Relaxed crystal structures

MgInPSe (R3m), relaxed in r2SCAN+rVV10:
{"group": "R3m", "cell": {"a": 4.176, "c": 20.618}, "sites": [["Mg", "3a", 0, 0, 0], ["In", "3a", 0, 0, 0.4939], ["P", "3a", 0, 0, 0.1225], ["Se", "3a", 0, 0, 0.6235]]}
